Relaxed structures: Fm-3m SrTe(100) on R-3m RbLaO2(10-14)

5 cells of SrTe(100) on 4 of RbLaO2(10-14), with [031] along [4-40-1]; the film is strained by +4.2% and −0.3% in the plane and −0.4% along its normal. The learned potential PET-MAD placed the film on the substrate, for up to three pairs of terminations. DFT then relaxed up to 6 Å on each side of the interface, with the rest of the substrate held and the rest of the film rigid, and the same atoms of each slab alone.

The interface (28 La, 56 O, 28 Rb, 30 Sr and 30 Te atoms), relaxed in r2SCAN+rVV10:
172
Lattice="7.4447 7.7844 0 -7.4447 7.7844 0 0 0 50.4" pbc="T T F"
Rb -3.719 4.903 6.985
Rb 0.004 4.903 6.985
Rb 3.726 4.903 6.985
Rb 0.004 12.687 6.985
O -5.585 7.276 7.187
O -1.862 7.276 7.187
O 1.86 7.276 7.187
O 5.582 7.276 7.187
La -0.002 0.943 7.303
La -3.724 8.727 7.303
La -0.002 8.727 7.303
La 3.721 8.727 7.303
O -1.861 2.611 7.485
O 1.861 2.611 7.485
O -1.861 10.395 7.485
O 1.861 10.395 7.485
O 0.003 1.218 9.627
O -3.72 9.002 9.627
O 0.003 9.002 9.627
O 3.725 9.002 9.627
La -1.864 2.841 9.853
La 1.858 2.841 9.853
Rb -5.58 6.656 9.921
Rb -1.858 6.656 9.921
Rb 1.865 6.656 9.921
Rb 5.587 6.656 9.921
La -1.864 10.625 9.853
La 1.858 10.625 9.853
O -3.722 4.396 10.132
O 0 4.396 10.132
O 3.723 4.396 10.132
O 0 12.181 10.132
O -1.861 2.97 12.344
O 1.861 2.97 12.344
O -1.861 10.754 12.344
O 1.861 10.754 12.344
Rb 0 0.664 12.582
La -3.722 4.557 12.582
La 0 4.557 12.582
La 3.722 4.557 12.582
Rb -3.722 8.449 12.582
Rb 0 8.449 12.582
Rb 3.722 8.449 12.582
La 0 12.341 12.582
O -5.583 6.144 12.82
O -1.861 6.144 12.82
O 1.861 6.144 12.82
O 5.583 6.143 12.82
O -3.722 4.75 15.032
O 0 4.75 15.032
O 3.722 4.75 15.032
O 0 12.534 15.032
Rb -1.861 2.445 15.27
Rb 1.861 2.444 15.27
La -5.583 6.337 15.27
La -1.861 6.337 15.27
La 1.861 6.337 15.27
La 5.583 6.337 15.27
Rb -1.861 10.229 15.27
Rb 1.861 10.229 15.27
O 0 0.139 15.508
O -3.722 7.923 15.508
O 0 7.923 15.508
O 3.722 7.923 15.508
O -5.583 6.53 17.72
O -1.861 6.53 17.72
O 1.861 6.53 17.72
O 5.583 6.53 17.72
La 0 0.332 17.958
Rb -3.722 4.224 17.958
Rb 0 4.224 17.958
Rb 3.722 4.224 17.958
La -3.722 8.117 17.958
La 0 8.117 17.958
La 3.722 8.117 17.958
Rb 0 12.009 17.958
O -5.583 9.703 18.196
O -1.861 9.703 18.196
O 1.861 9.703 18.196
O 5.583 9.703 18.196
O -0.03 0.525 20.406
O -3.703 8.301 20.406
O 0.016 8.264 20.421
O 3.712 8.282 20.42
Rb -5.574 6.002 20.532
Rb 5.554 5.974 20.548
La -1.849 9.855 20.65
La -1.872 2.092 20.701
La 1.836 2.082 20.681
Rb -1.864 6.013 20.735
Rb 1.882 5.987 20.682
La 1.882 9.863 20.671
O 0.016 11.473 20.86
O -3.755 11.437 20.976
O 3.754 11.499 20.954
O -0.01 3.757 21.081
O 1.786 2.184 23.01
O -1.736 10.05 23.038
O 1.876 10.122 23.038
O -1.925 2.277 23.072
O -1.937 13.088 23.142
La 0.026 11.805 23.169
O 1.879 13.229 23.157
La -3.622 11.502 23.344
La 3.652 11.699 23.334
Rb -3.83 7.749 23.411
Rb 7.313 7.735 23.415
La -0.001 3.728 23.481
Rb -0.012 7.876 23.488
Rb 3.716 7.608 23.559
O -1.854 5.372 24.055
O 1.971 4.962 24.247
Sr -1.948 5.89 26.389
Sr 2.307 4.771 26.602
Te -3.534 9.253 26.692
Te -0.487 2.81 26.816
Te 5.483 6.148 26.754
Te 2.41 12.224 26.753
Te 0.959 7.812 26.868
Sr -6.393 7.586 27.075
Sr 3.959 9.223 27.088
Sr -0.617 10.746 27.055
Te 2.459 4.535 30.109
Te -2.024 6.08 30.063
Sr 5.401 6.078 30.148
Sr -3.5 9.197 30.104
Sr -0.502 3.029 30.151
Te -6.477 7.628 30.226
Sr 0.935 7.598 30.164
Te 3.95 9.201 30.239
Te -0.525 10.772 30.22
Sr 2.493 12.314 30.153
Te -0.523 2.974 33.479
Sr 2.454 4.531 33.479
Sr -2.012 6.088 33.479
Te 5.432 6.088 33.479
Sr -6.479 7.644 33.479
Te 0.965 7.644 33.479
Te -3.501 9.201 33.479
Sr 3.943 9.201 33.479
Sr -0.524 10.758 33.479
Te 2.454 12.315 33.479
Sr -0.523 2.974 36.806
Te 2.454 4.531 36.806
Te -2.012 6.088 36.806
Sr 5.432 6.088 36.806
Te -6.479 7.644 36.806
Sr 0.965 7.644 36.806
Sr -3.501 9.201 36.806
Te 3.943 9.201 36.806
Te -0.524 10.758 36.806
Sr 2.454 12.315 36.806
Te -0.52 2.978 40.097
Sr 2.461 4.535 40.138
Sr -2.005 6.092 40.138
Te 5.435 6.092 40.097
Sr -6.472 7.649 40.138
Te 0.968 7.649 40.097
Te -3.498 9.206 40.097
Sr 3.95 9.206 40.138
Sr -0.516 10.763 40.138
Te 2.457 12.32 40.097
Sr -0.518 2.975 43.335
Sr 5.438 6.088 43.335
Sr 0.971 7.645 43.335
Sr -3.496 9.202 43.335
Sr 2.46 12.316 43.335
Te 2.458 4.533 43.459
Te -2.009 6.09 43.459
Te -6.476 7.647 43.459
Te 3.947 9.204 43.459
Te -0.52 10.76 43.459

The strained slab of Fm-3m SrTe(100) alone (30 Sr and 30 Te atoms), relaxed in r2SCAN+rVV10:
60
Lattice="7.4447 7.7844 0 -7.4447 7.7844 0 0 0 30.24" pbc="T T F"
Te -0.534 2.959 6.804
Te 5.423 6.071 6.803
Te 0.956 7.63 6.804
Te -3.511 9.186 6.807
Te 2.446 12.3 6.806
Sr 2.447 4.511 6.929
Sr -2.019 6.07 6.928
Sr -6.488 7.626 6.928
Sr 3.935 9.184 6.929
Sr -0.532 10.741 6.928
Sr -0.535 2.957 10.124
Sr 5.423 6.068 10.124
Sr 0.956 7.627 10.124
Sr -3.512 9.185 10.125
Sr 2.445 12.298 10.125
Te 2.442 4.517 10.165
Te -2.025 6.074 10.166
Te -6.492 7.63 10.165
Te 3.931 9.186 10.166
Te -0.536 10.744 10.166
Te -0.536 2.956 13.458
Sr 2.442 4.513 13.458
Sr -2.025 6.07 13.458
Te 5.42 6.07 13.458
Sr -6.492 7.627 13.458
Te 0.953 7.627 13.458
Te -3.514 9.184 13.458
Sr 3.931 9.184 13.458
Sr -0.536 10.741 13.458
Te 2.442 12.298 13.458
Sr -0.536 2.956 16.784
Te 2.442 4.513 16.784
Te -2.025 6.07 16.784
Sr 5.42 6.07 16.784
Te -6.492 7.627 16.784
Sr 0.953 7.627 16.784
Sr -3.514 9.184 16.784
Te 3.931 9.184 16.784
Te -0.536 10.741 16.784
Sr 2.442 12.298 16.784
Te -0.533 2.961 20.075
Sr 2.449 4.518 20.116
Sr -2.018 6.075 20.116
Te 5.423 6.075 20.075
Sr -6.485 7.632 20.116
Te 0.956 7.632 20.075
Te -3.511 9.188 20.075
Sr 3.938 9.188 20.116
Sr -0.529 10.745 20.116
Te 2.445 12.302 20.075
Sr -0.531 2.957 23.314
Sr 5.425 6.071 23.314
Sr 0.958 7.628 23.314
Sr -3.509 9.185 23.314
Sr 2.447 12.298 23.314
Te 2.445 4.515 23.437
Te -2.021 6.072 23.437
Te -6.488 7.629 23.437
Te 3.934 9.186 23.437
Te -0.532 10.743 23.437
